Relaxed structures: I4/mcm Nb5Si3(100) on Fm-3m CaO(100)

2 cells of Nb5Si3(100) on 9 of CaO(100), with [001] along [011]; the film is strained by +1.4% and +0.6% in the plane and −0.4% along its normal. The learned potential PET-MAD placed the film on the substrate, for up to three pairs of terminations. DFT then relaxed up to 6 Å on each side of the interface, with the rest of the substrate held and the rest of the film rigid, and the same atoms of each slab alone.

The interface (72 Ca, 60 Nb, 72 O and 36 Si atoms), relaxed in r2SCAN+rVV10:
240
Lattice="10.1675 0 0 0 10.1675 0 0 0 46.08" pbc="T T F"
Ca 1.696 1.692 6.62
Ca 5.085 1.692 6.62
Ca 8.474 1.692 6.62
Ca 1.696 5.081 6.62
Ca 5.085 5.081 6.62
Ca 8.474 5.081 6.62
Ca 1.696 8.47 6.62
Ca 5.085 8.47 6.62
Ca 8.474 8.47 6.62
O -0.001 3.386 6.651
O 3.389 3.386 6.651
O 6.778 3.386 6.651
O -0.001 6.775 6.651
O 3.389 6.775 6.651
O 6.778 6.775 6.651
O -0.001 10.165 6.651
O 3.389 10.165 6.651
O 6.778 10.165 6.651
O 1.694 1.694 8.996
O 5.083 1.694 8.996
O 8.472 1.694 8.996
Ca 0.001 3.388 8.986
Ca 3.39 3.388 8.986
Ca 6.779 3.388 8.986
O 1.694 5.084 8.996
O 5.083 5.084 8.996
O 8.472 5.084 8.996
Ca 0.001 6.777 8.986
Ca 3.39 6.777 8.986
Ca 6.779 6.777 8.986
O 1.694 8.473 8.996
O 5.083 8.473 8.996
O 8.472 8.473 8.996
Ca 0.001 10.166 8.986
Ca 3.39 10.166 8.986
Ca 6.779 10.166 8.986
O 0 0 11.377
O 3.389 0 11.377
O 6.778 0 11.377
Ca 1.695 1.695 11.377
Ca 5.084 1.695 11.377
Ca 8.473 1.695 11.377
O 0 3.389 11.377
O 3.389 3.389 11.377
O 6.778 3.389 11.377
Ca 1.695 5.084 11.377
Ca 5.084 5.084 11.377
Ca 8.473 5.084 11.377
O 0 6.778 11.377
O 3.389 6.778 11.377
O 6.778 6.778 11.377
Ca 1.695 8.473 11.377
Ca 5.084 8.473 11.377
Ca 8.473 8.473 11.377
Ca 0 0 13.774
Ca 3.389 0 13.774
Ca 6.778 0 13.774
O 1.695 1.695 13.774
O 5.084 1.695 13.774
O 8.473 1.695 13.774
Ca 0 3.389 13.774
Ca 3.389 3.389 13.774
Ca 6.778 3.389 13.774
O 1.695 5.084 13.774
O 5.084 5.084 13.774
O 8.473 5.084 13.774
Ca 0 6.778 13.774
Ca 3.389 6.778 13.774
Ca 6.778 6.778 13.774
O 1.695 8.473 13.774
O 5.084 8.473 13.774
O 8.473 8.473 13.774
O 0 0 16.17
O 3.389 0 16.17
O 6.778 0 16.17
Ca 1.695 1.695 16.17
Ca 5.084 1.695 16.17
Ca 8.473 1.695 16.17
O 0 3.389 16.17
O 3.389 3.389 16.17
O 6.778 3.389 16.17
Ca 1.695 5.084 16.17
Ca 5.084 5.084 16.17
Ca 8.473 5.084 16.17
O 0 6.778 16.17
O 3.389 6.778 16.17
O 6.778 6.778 16.17
Ca 1.695 8.473 16.17
Ca 5.084 8.473 16.17
Ca 8.473 8.473 16.17
Ca 0 0 18.567
Ca 3.389 0 18.567
Ca 6.778 0 18.567
O 1.695 1.695 18.567
O 5.084 1.695 18.567
O 8.473 1.695 18.567
Ca 0 3.389 18.567
Ca 3.389 3.389 18.567
Ca 6.778 3.389 18.567
O 1.695 5.084 18.567
O 5.084 5.084 18.567
O 8.473 5.084 18.567
Ca 0 6.778 18.567
Ca 3.389 6.778 18.567
Ca 6.778 6.778 18.567
O 1.695 8.473 18.567
O 5.084 8.473 18.567
O 8.473 8.473 18.567
O 3.406 0.02 20.905
Ca 1.714 1.717 20.912
O 3.389 3.39 20.944
Ca 5.065 5.062 20.912
O 3.373 6.759 20.905
O 6.812 6.805 20.924
Ca 1.71 8.443 20.885
Ca 5.069 8.504 20.885
Ca 8.473 8.473 20.936
O 10.134 10.142 20.924
O 6.825 0.03 21.013
Ca 5.078 1.68 20.974
Ca 8.504 1.694 21
O 6.807 3.33 21.037
O 10.139 3.449 21.037
Ca 1.701 5.099 20.974
Ca 8.443 5.085 21
O 10.121 6.749 21.013
O 1.717 1.724 23.102
O 5.062 5.055 23.102
O 1.693 8.432 23.09
O 5.087 8.515 23.091
Ca 6.561 6.84 23.241
Ca 0.219 10.107 23.241
Ca 3.483 6.862 23.333
Ca 3.297 10.085 23.333
Ca 3.389 3.39 23.394
Ca 0.007 6.835 23.44
Ca 6.773 10.112 23.441
Ca 0.091 3.391 23.475
Ca 6.687 3.389 23.475
O 5.038 1.58 23.585
O 8.706 1.556 23.594
O 1.741 5.199 23.585
O 8.241 5.223 23.594
O 8.473 8.473 23.686
Nb 9.34 1.207 25.624
Nb 7.607 5.572 25.623
Nb 4.771 1.251 25.706
Nb 2.007 5.529 25.706
Nb 8.473 8.474 25.836
Si 3.389 3.39 26.344
Si 0.811 3.247 26.357
Si 5.968 3.533 26.357
Nb 0.885 8.409 26.424
Nb 5.892 8.539 26.424
Si 8.473 3.39 26.458
Nb 3.389 8.474 26.536
Nb 2.144 1.077 27.07
Nb 4.634 5.704 27.069
Nb 7.133 1.196 27.155
Nb 9.813 5.584 27.155
Si 7.235 6.859 27.932
Si 9.711 10.088 27.933
Si 4.636 0.041 28.047
Si 2.142 6.74 28.047
Nb 4.663 2.655 28.541
Nb 2.115 4.125 28.541
Nb 9.736 2.574 28.593
Nb 7.21 4.206 28.592
Nb 4.675 7.715 29.151
Nb 9.748 7.699 29.165
Nb 2.103 9.232 29.151
Nb 7.197 9.249 29.164
Si 2.139 1.693 29.675
Si 7.2 1.724 29.714
Si 4.638 5.086 29.675
Si 9.746 5.056 29.714
Nb 4.671 0.531 30.6
Nb 9.742 0.515 30.567
Nb 2.107 6.25 30.599
Nb 7.203 6.266 30.566
Nb 0.847 3.39 31.349
Nb 5.931 3.39 31.349
Si 3.389 8.474 31.349
Si 8.473 8.474 31.349
Nb 3.389 3.39 31.351
Nb 8.473 3.39 31.351
Si 0.847 8.474 31.351
Si 5.931 8.474 31.351
Nb 2.123 0.527 32.113
Nb 7.207 0.527 32.113
Nb 4.655 6.254 32.111
Nb 9.739 6.254 32.111
Si 4.663 1.724 32.992
Si 9.746 1.724 32.992
Si 2.115 5.057 32.99
Si 7.199 5.057 32.99
Nb 2.118 7.695 33.541
Nb 7.202 7.695 33.541
Nb 4.66 9.254 33.539
Nb 9.744 9.254 33.539
Nb 2.119 2.608 34.156
Nb 7.203 2.608 34.156
Nb 4.659 4.173 34.157
Nb 9.742 4.173 34.157
Si 4.662 6.81 34.682
Si 9.746 6.81 34.682
Si 2.116 10.138 34.683
Si 7.2 10.138 34.683
Nb 4.658 1.148 35.568
Nb 9.742 1.148 35.568
Nb 2.122 5.632 35.564
Nb 7.206 5.632 35.564
Nb 0.845 8.476 36.319
Nb 3.388 8.474 36.316
Nb 5.929 8.476 36.319
Nb 8.472 8.474 36.316
Si 0.848 3.39 36.367
Si 3.389 3.39 36.369
Si 5.932 3.39 36.367
Si 8.472 3.39 36.369
Nb 2.117 1.122 37.042
Nb 7.2 1.122 37.042
Nb 4.663 5.656 37.041
Nb 9.747 5.656 37.041
Si 2.116 6.861 38.011
Si 7.2 6.861 38.011
Si 4.656 10.083 38.017
Si 9.74 10.083 38.017
Nb 4.663 2.544 38.541
Nb 9.746 2.544 38.541
Nb 2.118 4.234 38.544
Nb 7.201 4.234 38.544
Nb 4.652 7.544 38.955
Nb 9.736 7.544 38.955
Nb 2.12 9.407 38.959
Nb 7.204 9.407 38.959
Si 2.114 1.831 39.57
Si 7.198 1.831 39.57
Si 4.655 4.946 39.566
Si 9.739 4.946 39.566

The strained slab of I4/mcm Nb5Si3(100) alone (60 Nb and 36 Si atoms), relaxed in r2SCAN+rVV10:
96
Lattice="10.1675 0 0 0 10.1675 0 0 0 26.88" pbc="T T F"
Nb 4.661 1.083 6.543
Nb 9.745 1.083 6.543
Nb 2.119 5.695 6.543
Nb 7.203 5.695 6.543
Si 0.849 3.389 6.982
Si 3.39 3.39 6.982
Si 5.932 3.389 6.982
Si 8.474 3.39 6.982
Nb 0.847 8.474 7.22
Nb 3.389 8.472 7.223
Nb 5.931 8.474 7.22
Nb 8.472 8.472 7.223
Nb 2.119 1.181 7.843
Nb 7.203 1.181 7.843
Nb 4.661 5.599 7.842
Nb 9.745 5.599 7.842
Si 2.119 6.796 8.82
Si 7.202 6.796 8.82
Si 4.661 10.15 8.82
Si 9.745 10.15 8.82
Nb 4.661 2.62 9.249
Nb 9.745 2.62 9.249
Nb 2.119 4.158 9.249
Nb 7.202 4.158 9.249
Nb 4.661 7.71 9.931
Nb 9.745 7.71 9.931
Nb 2.119 9.236 9.93
Nb 7.203 9.236 9.93
Si 2.119 1.714 10.431
Si 7.203 1.714 10.431
Si 4.659 5.064 10.431
Si 9.742 5.064 10.431
Nb 4.662 0.537 11.359
Nb 9.745 0.537 11.359
Nb 2.116 6.242 11.359
Nb 7.2 6.242 11.359
Nb 0.847 3.389 12.099
Nb 3.389 3.389 12.101
Nb 5.931 3.389 12.099
Nb 8.472 3.389 12.101
Si 0.847 8.473 12.1
Si 3.389 8.473 12.098
Si 5.931 8.473 12.1
Si 8.472 8.473 12.098
Nb 2.123 0.526 12.862
Nb 7.207 0.526 12.862
Nb 4.654 6.253 12.86
Nb 9.738 6.253 12.86
Si 4.662 1.723 13.741
Si 9.746 1.723 13.741
Si 2.115 5.056 13.74
Si 7.199 5.056 13.74
Nb 2.118 7.694 14.29
Nb 7.201 7.694 14.29
Nb 4.66 9.253 14.288
Nb 9.743 9.253 14.288
Nb 2.119 2.607 14.906
Nb 7.203 2.607 14.906
Nb 4.659 4.172 14.906
Nb 9.742 4.172 14.906
Si 4.662 6.809 15.432
Si 9.745 6.809 15.432
Si 2.116 10.137 15.433
Si 7.199 10.137 15.433
Nb 4.658 1.147 16.318
Nb 9.742 1.147 16.318
Nb 2.122 5.631 16.314
Nb 7.205 5.631 16.314
Si 0.848 3.389 17.116
Si 3.388 3.389 17.118
Si 5.931 3.389 17.116
Si 8.472 3.389 17.118
Nb 0.845 8.475 17.069
Nb 3.388 8.473 17.066
Nb 5.929 8.475 17.069
Nb 8.471 8.473 17.066
Nb 2.116 1.121 17.792
Nb 7.2 1.121 17.792
Nb 4.663 5.655 17.791
Nb 9.747 5.655 17.791
Si 2.115 6.86 18.761
Si 7.199 6.86 18.761
Si 4.656 10.082 18.767
Si 9.739 10.082 18.767
Nb 4.662 2.543 19.291
Nb 9.746 2.543 19.291
Nb 2.117 4.233 19.294
Nb 7.201 4.233 19.294
Nb 4.652 7.543 19.704
Nb 9.735 7.543 19.704
Nb 2.12 9.406 19.709
Nb 7.204 9.406 19.709
Si 2.114 1.829 20.32
Si 7.197 1.829 20.32
Si 4.655 4.945 20.316
Si 9.738 4.945 20.316

The interface (72 Ca, 60 Nb, 72 O and 36 Si atoms), relaxed in r2SCAN+rVV10:
240
Lattice="10.1675 0 0 0 10.1675 0 0 0 48" pbc="T T F"
Ca 1.696 1.692 7.399
Ca 5.085 1.692 7.399
Ca 8.474 1.692 7.399
O -0.001 3.386 7.43
O 3.389 3.386 7.43
O 6.778 3.386 7.43
Ca 1.696 5.081 7.399
Ca 5.085 5.081 7.399
Ca 8.474 5.081 7.399
O -0.001 6.775 7.43
O 3.389 6.775 7.43
O 6.778 6.775 7.43
Ca 1.696 8.47 7.399
Ca 5.085 8.47 7.399
Ca 8.474 8.47 7.399
O -0.001 10.165 7.43
O 3.389 10.165 7.43
O 6.778 10.165 7.43
O 1.694 1.694 9.774
O 5.083 1.694 9.774
O 8.472 1.694 9.774
Ca 0.001 3.388 9.764
Ca 3.39 3.388 9.764
Ca 6.779 3.388 9.764
O 1.694 5.084 9.774
O 5.083 5.084 9.774
O 8.472 5.084 9.774
Ca 0.001 6.777 9.764
Ca 3.39 6.777 9.764
Ca 6.779 6.777 9.764
O 1.694 8.473 9.774
O 5.083 8.473 9.774
O 8.472 8.473 9.774
Ca 0.001 10.166 9.764
Ca 3.39 10.166 9.764
Ca 6.779 10.166 9.764
O 0 0 12.156
O 3.389 0 12.156
O 6.778 0 12.156
Ca 1.695 1.695 12.156
Ca 5.084 1.695 12.156
Ca 8.473 1.695 12.156
O 0 3.389 12.156
O 3.389 3.389 12.156
O 6.778 3.389 12.156
Ca 1.695 5.084 12.156
Ca 5.084 5.084 12.156
Ca 8.473 5.084 12.156
O 0 6.778 12.156
O 3.389 6.778 12.156
O 6.778 6.778 12.156
Ca 1.695 8.473 12.156
Ca 5.084 8.473 12.156
Ca 8.473 8.473 12.156
Ca 0 0 14.553
Ca 3.389 0 14.553
Ca 6.778 0 14.553
O 1.695 1.695 14.553
O 5.084 1.695 14.553
O 8.473 1.695 14.553
Ca 0 3.389 14.553
Ca 3.389 3.389 14.553
Ca 6.778 3.389 14.553
O 1.695 5.084 14.553
O 5.084 5.084 14.553
O 8.473 5.084 14.553
Ca 0 6.778 14.553
Ca 3.389 6.778 14.553
Ca 6.778 6.778 14.553
O 1.695 8.473 14.553
O 5.084 8.473 14.553
O 8.473 8.473 14.553
O 0 0 16.949
O 3.389 0 16.949
O 6.778 0 16.949
Ca 1.695 1.695 16.949
Ca 5.084 1.695 16.949
Ca 8.473 1.695 16.949
O 0 3.389 16.949
O 3.389 3.389 16.949
O 6.778 3.389 16.949
Ca 1.695 5.084 16.949
Ca 5.084 5.084 16.949
Ca 8.473 5.084 16.949
O 0 6.778 16.949
O 3.389 6.778 16.949
O 6.778 6.778 16.949
Ca 1.695 8.473 16.949
Ca 5.084 8.473 16.949
Ca 8.473 8.473 16.949
Ca 0 0 19.346
Ca 3.389 0 19.346
Ca 6.778 0 19.346
O 1.695 1.695 19.346
O 5.084 1.695 19.346
O 8.473 1.695 19.346
Ca 0 3.389 19.346
Ca 3.389 3.389 19.346
Ca 6.778 3.389 19.346
O 1.695 5.084 19.346
O 5.084 5.084 19.346
O 8.473 5.084 19.346
Ca 0 6.778 19.346
Ca 3.389 6.778 19.346
Ca 6.778 6.778 19.346
O 1.695 8.473 19.346
O 5.084 8.473 19.346
O 8.473 8.473 19.346
Ca 1.709 1.743 21.729
Ca 5.071 1.743 21.729
Ca 8.473 1.767 21.699
O 3.389 3.395 21.681
O 6.782 3.389 21.675
O 10.165 3.389 21.675
Ca 1.677 5.024 21.713
Ca 5.102 5.024 21.713
Ca 8.473 5.045 21.741
Ca 1.698 8.484 21.708
Ca 5.081 8.484 21.71
O 0.022 6.831 21.81
O 3.389 6.834 21.777
O 6.757 6.831 21.81
Ca 8.473 8.446 21.772
O 3.39 10.108 21.805
O 6.782 10.119 21.793
O 10.165 10.118 21.793
O 1.692 1.744 23.961
O 5.088 1.746 23.961
O 8.474 1.754 23.961
O 1.688 5.033 23.963
O 5.092 5.034 23.963
O 8.474 5.033 23.973
Ca 6.83 0.256 24.102
Ca 10.117 0.255 24.103
Ca 3.389 6.508 24.065
Ca 0.036 6.556 24.222
Ca 6.743 6.558 24.222
Ca 3.391 0.213 24.275
Ca 0 3.399 24.347
Ca 3.39 3.378 24.331
Ca 6.78 3.399 24.348
O 8.475 8.352 24.401
O 4.991 8.556 24.743
O 1.8 8.552 24.751
Nb 8.475 8.091 26.389
Nb 3.389 7.9 26.634
Nb 5.768 9.149 26.561
Nb 1.013 9.151 26.563
Si 8.475 5.47 27.048
Si 0.88 1.55 27.097
Si 5.902 1.548 27.097
Si 3.39 5.36 27.106
Nb 8.475 0.586 27.818
Nb 3.391 0.596 27.918
Nb 0.827 6.367 27.902
Nb 5.954 6.367 27.901
Nb 7.206 3.5 28.485
Nb 9.743 3.5 28.485
Nb 2.119 3.465 28.553
Nb 4.663 3.464 28.552
Si 7.208 8.57 28.697
Si 9.741 8.57 28.698
Si 2.124 8.554 28.776
Si 4.657 8.554 28.775
Nb 0.821 0.566 29.507
Nb 5.962 0.566 29.507
Nb 3.391 6.376 29.509
Nb 8.474 6.408 29.494
Si 8.475 1.849 30.219
Si 3.391 1.837 30.274
Si 0.844 5.114 30.254
Si 5.937 5.114 30.253
Nb 0.835 7.759 30.894
Nb 5.947 7.759 30.894
Nb 3.39 9.368 30.893
Nb 8.474 9.364 30.875
Nb 0.843 2.711 31.441
Nb 5.939 2.712 31.441
Nb 3.391 4.246 31.447
Nb 8.475 4.251 31.434
Si 0.845 0.063 32.017
Si 5.929 0.063 32.017
Si 3.394 6.898 32.015
Si 8.478 6.898 32.015
Nb 3.387 1.26 32.896
Nb 8.471 1.26 32.896
Nb 0.853 5.701 32.894
Nb 5.937 5.701 32.894
Si 2.12 3.481 33.657
Si 4.662 3.481 33.655
Si 7.204 3.481 33.657
Si 9.745 3.481 33.655
Nb 2.12 8.564 33.656
Nb 4.662 8.564 33.658
Nb 7.204 8.564 33.656
Nb 9.745 8.564 33.658
Nb 0.844 1.26 34.417
Nb 5.928 1.26 34.417
Nb 3.396 5.701 34.419
Nb 8.48 5.701 34.419
Si 3.388 0.063 35.297
Si 8.472 0.063 35.297
Si 0.852 6.898 35.298
Si 5.936 6.898 35.298
Nb 3.391 2.707 35.862
Nb 8.475 2.707 35.862
Nb 0.849 4.259 35.861
Nb 5.933 4.259 35.861
Nb 3.393 7.77 36.438
Nb 8.477 7.77 36.438
Nb 0.851 9.362 36.436
Nb 5.934 9.362 36.436
Si 0.853 1.815 37.044
Si 5.937 1.815 37.044
Si 3.389 5.149 37.046
Si 8.473 5.149 37.046
Nb 3.395 0.59 37.81
Nb 8.479 0.59 37.81
Nb 0.848 6.373 37.81
Nb 5.931 6.373 37.81
Si 2.12 8.565 38.579
Si 4.663 8.564 38.58
Si 7.204 8.565 38.579
Si 9.746 8.564 38.58
Nb 2.119 3.483 38.707
Nb 4.662 3.479 38.703
Nb 7.203 3.483 38.707
Nb 9.746 3.479 38.703
Nb 0.85 0.575 39.455
Nb 5.933 0.575 39.455
Nb 3.39 6.392 39.458
Nb 8.474 6.392 39.458
Si 3.385 1.655 40.221
Si 8.469 1.655 40.221
Si 0.843 5.308 40.22
Si 5.926 5.308 40.22
Nb 0.848 7.833 40.664
Nb 5.931 7.833 40.664
Nb 3.388 9.291 40.661
Nb 8.472 9.291 40.661

The strained slab of I4/mcm Nb5Si3(100) alone (60 Nb and 36 Si atoms), relaxed in r2SCAN+rVV10:
96
Lattice="10.1675 0 0 0 10.1675 0 0 0 28" pbc="T T F"
Nb 3.391 7.792 6.982
Nb 8.475 7.792 6.982
Nb 0.848 9.337 6.981
Nb 5.932 9.337 6.981
Si 0.851 1.676 7.439
Si 5.935 1.676 7.439
Si 3.393 5.285 7.438
Si 8.476 5.285 7.438
Nb 3.393 0.592 8.181
Nb 8.477 0.592 8.181
Nb 0.85 6.37 8.18
Nb 5.934 6.37 8.18
Nb 2.121 3.482 8.943
Nb 4.663 3.479 8.945
Nb 7.205 3.482 8.943
Nb 9.746 3.479 8.945
Si 2.121 8.566 9.053
Si 4.662 8.564 9.054
Si 7.204 8.566 9.053
Si 9.746 8.564 9.054
Nb 0.85 0.574 9.836
Nb 5.934 0.574 9.836
Nb 3.39 6.388 9.835
Nb 8.474 6.388 9.835
Si 3.391 1.811 10.601
Si 8.475 1.811 10.601
Si 0.849 5.151 10.601
Si 5.933 5.151 10.601
Nb 0.85 7.774 11.213
Nb 5.934 7.774 11.213
Nb 3.392 9.355 11.212
Nb 8.475 9.355 11.212
Nb 0.85 2.718 11.781
Nb 5.934 2.718 11.781
Nb 3.392 4.243 11.781
Nb 8.475 4.243 11.781
Si 0.846 0.063 12.36
Si 5.93 0.063 12.36
Si 3.396 6.898 12.358
Si 8.479 6.898 12.358
Nb 3.388 1.26 13.239
Nb 8.472 1.26 13.239
Nb 0.854 5.702 13.237
Nb 5.938 5.702 13.237
Si 2.121 3.481 14
Si 4.663 3.481 13.998
Si 7.205 3.481 14
Si 9.746 3.481 13.998
Nb 2.121 8.564 13.999
Nb 4.663 8.565 14.001
Nb 7.205 8.564 13.999
Nb 9.747 8.565 14.001
Nb 0.845 1.261 14.76
Nb 5.929 1.261 14.76
Nb 3.397 5.701 14.763
Nb 8.481 5.701 14.763
Si 3.389 0.063 15.64
Si 8.473 0.063 15.64
Si 0.853 6.898 15.641
Si 5.937 6.898 15.641
Nb 3.393 2.707 16.206
Nb 8.476 2.707 16.206
Nb 0.85 4.259 16.204
Nb 5.934 4.259 16.204
Nb 3.395 7.77 16.781
Nb 8.478 7.77 16.781
Nb 0.852 9.362 16.78
Nb 5.936 9.362 16.78
Si 0.854 1.815 17.387
Si 5.938 1.815 17.387
Si 3.39 5.15 17.389
Si 8.474 5.15 17.389
Nb 3.396 0.59 18.153
Nb 8.48 0.59 18.153
Nb 0.849 6.374 18.153
Nb 5.933 6.374 18.153
Si 2.121 8.565 18.922
Si 4.664 8.564 18.923
Si 7.205 8.565 18.922
Si 9.748 8.564 18.923
Nb 4.663 3.48 19.046
Nb 9.747 3.48 19.046
Nb 2.121 3.483 19.051
Nb 7.204 3.483 19.051
Nb 0.851 0.575 19.799
Nb 5.934 0.575 19.799
Nb 3.392 6.392 19.801
Nb 8.475 6.392 19.801
Si 3.386 1.655 20.564
Si 8.47 1.655 20.564
Si 0.844 5.309 20.563
Si 5.928 5.309 20.563
Nb 0.849 7.833 21.007
Nb 5.933 7.833 21.007
Nb 3.389 9.291 21.004
Nb 8.473 9.291 21.004

The interface (72 Ca, 60 Nb, 72 O and 36 Si atoms), relaxed in r2SCAN+rVV10:
240
Lattice="10.1675 0 0 0 10.1675 0 0 0 46.08" pbc="T T F"
Ca 1.696 1.692 6.768
Ca 5.085 1.692 6.768
Ca 8.474 1.692 6.768
O -0.001 3.386 6.798
O 3.389 3.386 6.798
O 6.778 3.386 6.798
Ca 1.696 5.081 6.768
Ca 5.085 5.081 6.768
Ca 8.474 5.081 6.768
O -0.001 6.775 6.798
O 3.389 6.775 6.798
O 6.778 6.775 6.798
Ca 1.696 8.47 6.768
Ca 5.085 8.47 6.768
Ca 8.474 8.47 6.768
O -0.001 10.165 6.798
O 3.389 10.165 6.798
O 6.778 10.165 6.798
O 1.694 1.694 9.143
O 5.083 1.694 9.143
O 8.472 1.694 9.143
Ca 0.001 3.388 9.133
Ca 3.39 3.388 9.133
Ca 6.779 3.388 9.133
O 1.694 5.084 9.143
O 5.083 5.084 9.143
O 8.472 5.084 9.143
Ca 0.001 6.777 9.133
Ca 3.39 6.777 9.133
Ca 6.779 6.777 9.133
O 1.694 8.473 9.143
O 5.083 8.473 9.143
O 8.472 8.473 9.143
Ca 0.001 10.166 9.133
Ca 3.39 10.166 9.133
Ca 6.779 10.166 9.133
O 0 0 11.525
O 3.389 0 11.525
O 6.778 0 11.525
Ca 1.695 1.695 11.525
Ca 5.084 1.695 11.525
Ca 8.473 1.695 11.525
O 0 3.389 11.525
O 3.389 3.389 11.525
O 6.778 3.389 11.525
Ca 1.695 5.084 11.525
Ca 5.084 5.084 11.525
Ca 8.473 5.084 11.525
O 0 6.778 11.525
O 3.389 6.778 11.525
O 6.778 6.778 11.525
Ca 1.695 8.473 11.525
Ca 5.084 8.473 11.525
Ca 8.473 8.473 11.525
Ca 0 0 13.922
Ca 3.389 0 13.922
Ca 6.778 0 13.922
O 1.695 1.695 13.922
O 5.084 1.695 13.922
O 8.473 1.695 13.922
Ca 0 3.389 13.922
Ca 3.389 3.389 13.922
Ca 6.778 3.389 13.922
O 1.695 5.084 13.922
O 5.084 5.084 13.922
O 8.473 5.084 13.922
Ca 0 6.778 13.922
Ca 3.389 6.778 13.922
Ca 6.778 6.778 13.922
O 1.695 8.473 13.922
O 5.084 8.473 13.922
O 8.473 8.473 13.922
O 0 0 16.318
O 3.389 0 16.318
O 6.778 0 16.318
Ca 1.695 1.695 16.318
Ca 5.084 1.695 16.318
Ca 8.473 1.695 16.318
O 0 3.389 16.318
O 3.389 3.389 16.318
O 6.778 3.389 16.318
Ca 1.695 5.084 16.318
Ca 5.084 5.084 16.318
Ca 8.473 5.084 16.318
O 0 6.778 16.318
O 3.389 6.778 16.318
O 6.778 6.778 16.318
Ca 1.695 8.473 16.318
Ca 5.084 8.473 16.318
Ca 8.473 8.473 16.318
Ca 0 0 18.715
Ca 3.389 0 18.715
Ca 6.778 0 18.715
O 1.695 1.695 18.715
O 5.084 1.695 18.715
O 8.473 1.695 18.715
Ca 0 3.389 18.715
Ca 3.389 3.389 18.715
Ca 6.778 3.389 18.715
O 1.695 5.084 18.715
O 5.084 5.084 18.715
O 8.473 5.084 18.715
Ca 0 6.778 18.715
Ca 3.389 6.778 18.715
Ca 6.778 6.778 18.715
O 1.695 8.473 18.715
O 5.084 8.473 18.715
O 8.473 8.473 18.715
O 3.389 6.756 21.048
Ca 1.683 8.477 21.041
Ca 5.097 8.477 21.041
O 3.389 0.054 21.092
Ca 1.703 1.704 21.121
Ca 5.076 1.704 21.12
Ca 8.473 1.697 21.064
O 6.791 3.421 21.134
O 10.156 3.42 21.135
Ca 1.695 5.065 21.131
Ca 5.084 5.067 21.131
Ca 8.474 5.131 21.102
O 6.806 6.759 21.136
O 10.141 6.759 21.137
Ca 8.473 8.431 21.111
O 6.798 10.161 21.076
O 10.148 10.161 21.075
O 3.39 3.356 21.164
O 1.671 8.493 23.239
O 5.108 8.493 23.236
O 8.473 1.704 23.306
Ca 3.388 6.832 23.349
Ca 6.809 10.14 23.433
Ca 10.137 10.139 23.431
Ca 6.866 3.395 23.514
Ca 10.082 3.392 23.517
O 1.706 5.052 23.483
O 5.072 5.056 23.485
Ca 3.39 10.068 23.519
O 1.592 1.651 23.567
O 5.189 1.656 23.566
O 8.476 8.421 23.649
Ca 0.216 6.817 23.695
Ca 6.563 6.82 23.701
Ca 3.39 3.464 23.761
O 8.476 5.265 23.909
Si 1.421 1.611 25.398
Si 5.355 1.627 25.396
Si 8.47 8.64 25.458
Si 3.408 8.388 25.897
Nb 8.483 5.498 26.001
Nb 0.871 4.096 26.379
Nb 5.938 4.099 26.38
Nb 3.405 5.842 26.402
Nb 8.507 0.753 26.709
Nb 0.798 9.307 26.702
Nb 6.01 9.309 26.703
Nb 3.4 0.626 26.791
Si 0.852 6.657 27.227
Si 5.96 6.66 27.228
Si 3.406 3.328 27.257
Si 8.488 3.3 27.294
Nb 8.491 7.819 28.033
Nb 0.843 2.108 28.126
Nb 5.972 2.107 28.12
Nb 3.405 7.785 28.329
Nb 7.214 4.978 28.918
Nb 9.765 4.977 28.918
Si 2.096 10.04 28.913
Si 4.715 10.042 28.911
Si 7.249 10.055 28.877
Si 9.733 10.053 28.881
Nb 2.138 4.996 28.952
Nb 4.674 4.996 28.951
Nb 3.407 2.106 29.671
Nb 8.49 2.103 29.702
Nb 0.809 7.831 29.687
Nb 6.002 7.833 29.686
Si 0.862 3.281 30.549
Si 5.95 3.281 30.547
Si 8.489 6.648 30.522
Si 3.406 6.621 30.624
Nb 0.864 0.654 31.099
Nb 5.948 0.654 31.099
Nb 3.406 9.263 31.101
Nb 8.49 9.263 31.101
Nb 3.407 4.176 31.716
Nb 8.491 4.176 31.716
Nb 0.863 5.741 31.717
Nb 5.947 5.741 31.717
Si 3.402 1.541 32.267
Si 8.486 1.541 32.267
Si 0.868 8.376 32.265
Si 5.952 8.376 32.265
Nb 0.86 2.738 33.146
Nb 5.944 2.738 33.146
Nb 3.41 7.179 33.144
Nb 8.494 7.179 33.144
Si 2.135 4.958 33.905
Si 4.677 4.958 33.907
Si 7.219 4.958 33.905
Si 9.761 4.958 33.907
Nb 2.135 10.042 33.908
Nb 4.677 10.042 33.906
Nb 7.219 10.042 33.908
Nb 9.761 10.042 33.906
Nb 3.401 2.738 34.667
Nb 8.485 2.738 34.667
Nb 0.87 7.179 34.669
Nb 5.953 7.179 34.669
Si 0.86 1.536 35.56
Si 5.944 1.536 35.56
Si 3.407 8.382 35.56
Si 8.49 8.382 35.56
Nb 0.863 4.185 36.078
Nb 5.947 4.185 36.078
Nb 3.405 5.736 36.077
Nb 8.489 5.736 36.077
Nb 3.41 0.644 36.757
Nb 8.494 0.644 36.757
Nb 0.87 9.275 36.755
Nb 5.954 9.275 36.755
Si 3.412 3.292 37.2
Si 8.495 3.292 37.2
Si 0.864 6.626 37.2
Si 5.948 6.626 37.2
Nb 0.872 2.083 38.141
Nb 5.955 2.083 38.141
Nb 3.414 7.835 38.142
Nb 8.497 7.835 38.142
Nb 2.133 4.954 38.811
Nb 4.679 4.964 38.813
Nb 7.216 4.954 38.811
Nb 9.763 4.964 38.813
Si 2.14 10.042 39.045
Si 4.684 10.042 39.041
Si 7.224 10.042 39.045
Si 9.767 10.042 39.041
Nb 3.412 2.209 39.456
Nb 8.496 2.209 39.456
Nb 0.87 7.707 39.455
Nb 5.953 7.707 39.455
